Relaxed structures from a DFT study of the aqueous equilibrium [ScF3(H2O)3] + F⁻ ⇌ [ScF4(H2O)2]⁻ + H2O

They can include metastable forms and fragments. Learned potentials proposed many of the starting structures.

A dissolved species (4 F, 4 H, 2 O and 1 Sc atoms, charge -1, singlet), relaxed in B3LYP-D4 in a continuum of water:
11
pbc="F F F"
Sc 0.675 -0.501 0.491
F 0.698 1.219 1.478
F 2.614 -0.668 0.259
F 0.151 -1.84 -0.877
F 0.521 -1.676 2.052
O 0.607 0.922 -1.332
O -1.616 -0.167 0.59
H 0.333 1.84 -1.175
H 0.11 0.632 -2.113
H -1.94 0.728 0.778
H -2.154 -0.488 -0.151

A dissolved species (4 F, 2 H, 1 O and 1 Sc atoms, charge -1, singlet), relaxed in B3LYP-D4 in a continuum of water:
8
pbc="F F F"
Sc 0.764 0.209 -0.177
F 2.559 0.811 -0.662
F -0.089 1.951 -0.268
F 0.548 -0.972 -1.707
F 1.24 -0.451 1.589
O -1.305 -0.645 0.37
H -1.728 -0.299 1.172
H -1.989 -0.604 -0.317

A dissolved species (4 F and 1 Sc atoms, charge -1, singlet), relaxed in B3LYP-D4 in a continuum of water:
5
pbc="F F F"
Sc -0.001 0 0.001
F -1.254 -0.386 1.407
F 0.009 -1.447 -1.266
F -0.515 1.628 -0.885
F 1.761 0.206 0.743

A dissolved species (4 F, 4 H, 2 O and 1 Sc atoms, charge -1, singlet), relaxed in B3LYP-D4 in a continuum of water:
11
pbc="F F F"
Sc 0.89 -0.199 -0.345
F 1.28 1.416 0.742
F 1.799 0.378 -1.983
F -0.167 -1.671 -1.158
F 2.346 -1.31 0.355
O -0.949 1.056 -0.981
O -0.382 -0.748 1.51
H -0.652 -0.025 2.098
H -1.213 1.795 -0.41
H -1.768 0.577 -1.182
H -1.185 -1.27 1.353

A dissolved species (4 F, 4 H, 2 O and 1 Sc atoms, charge -1, singlet), relaxed in B3LYP-D4 in a continuum of water:
11
pbc="F F F"
Sc 0.73 0.005 0.517
F 1.172 0.242 2.413
F 0.608 1.931 0.058
F 2.563 -0.284 -0.12
F 0.197 -1.905 0.628
O -0.045 -0.24 -1.653
O -1.504 0.318 1.024
H 0.095 -1.105 -2.071
H -1.958 1.066 0.604
H 0.237 0.415 -2.31
H -2.095 -0.443 0.91

A dissolved species with 12 outer waters (4 F, 28 H, 14 O and 1 Sc atoms, charge -1, singlet), relaxed in B3LYP-D4 in a continuum of water:
47
pbc="F F F"
Sc 0.826 -0.885 -1.219
F 1.739 0.834 -0.644
F 1.758 -0.896 -2.956
F -0.314 -2.47 -1.621
F 2.203 -2.015 -0.267
O -0.817 0.317 -2.051
O -0.273 -0.8 0.718
H -0.351 -0.009 1.306
H -0.783 1.313 -2.02
H -1.733 0.073 -1.744
H -1.131 -1.276 0.722
O -3.276 -0.325 -1.144
H -3.096 -1.078 -0.546
H -3.531 0.429 -0.559
O -1.549 3.18 0.751
H -1.573 4.052 1.174
H -1.022 2.598 1.358
O -0.784 3.008 -1.906
H -1.008 3.14 -0.957
H 0.18 3.192 -1.973
O -0.205 1.408 2.296
H -0.465 1.321 3.226
H 0.794 1.435 2.284
O 2.441 1.301 1.895
H 2.262 1.216 0.93
H 2.683 0.38 2.15
O -2.302 -2.646 0.152
H -1.634 -2.739 -0.567
H -1.973 -3.235 0.872
O -1.071 -4.212 2.066
H -0.953 -3.705 2.883
H -0.172 -4.239 1.651
O 2.344 1.347 -4.365
H 2.14 0.51 -3.892
H 2.279 2.027 -3.663
O 1.98 3.015 -2.098
H 1.99 2.234 -1.491
H 2.611 3.651 -1.731
O 3.004 -1.404 2.24
H 2.36 -1.834 2.822
H 2.717 -1.649 1.329
O 1.342 -4.353 0.772
H 2.071 -4.657 1.333
H 1.66 -3.507 0.379
O -3.942 1.888 0.349
H -4.317 1.681 1.218
H -3.109 2.384 0.54

A dissolved species with 12 outer waters (4 F, 30 H, 15 O and 1 Sc atoms, charge -1, singlet), relaxed in B3LYP-D4 in a continuum of water:
50
pbc="F F F"
Sc 1.318 -0.191 1.632
F -0.145 -0.461 2.99
F 2.618 0.609 2.88
F 2.372 0.201 -0.056
F 2.039 -2.025 1.865
O -0.129 -1.147 0.161
O -1.557 0.591 -1.35
O 0.37 1.767 1.346
H 0.409 -1.546 -0.565
H -0.726 -0.494 -0.292
H -0.701 0.819 -1.785
H -1.885 1.447 -0.988
H -0.477 2.031 1.782
H 0.486 2.399 0.591
O -1.925 -3.147 0.835
H -1.193 -2.519 0.634
H -1.827 -3.86 0.187
O 2.611 -3.959 0.172
H 2.392 -3.306 0.883
H 1.962 -4.671 0.272
O -2.357 3.055 -0.341
H -2.386 2.952 0.641
H -3.193 3.47 -0.598
O -3.568 -0.984 0.187
H -2.994 -0.513 -0.444
H -3.11 -1.843 0.33
O 1.829 -2.012 -1.596
H 2.26 -1.243 -1.165
H 2.14 -2.793 -1.075
O -2.774 -0.043 2.706
H -3.062 -0.36 1.818
H -1.828 -0.307 2.788
O -2.078 2.494 2.3
H -2.199 3.048 3.084
H -2.445 1.591 2.522
O 2.399 -1.997 -4.258
H 1.682 -2.467 -4.709
H 2.183 -2.062 -3.293
O 0.384 3.52 -0.741
H -0.596 3.524 -0.731
H 0.621 2.831 -1.405
O 0.995 1.272 -2.165
H 1.554 0.876 -1.46
H 1.448 1.092 -3.025
O 2.242 0.719 -4.55
H 2.286 -0.271 -4.531
H 1.679 0.934 -5.309
O 0.906 1.198 4.968
H 1.689 1.153 4.382
H 0.281 0.629 4.478
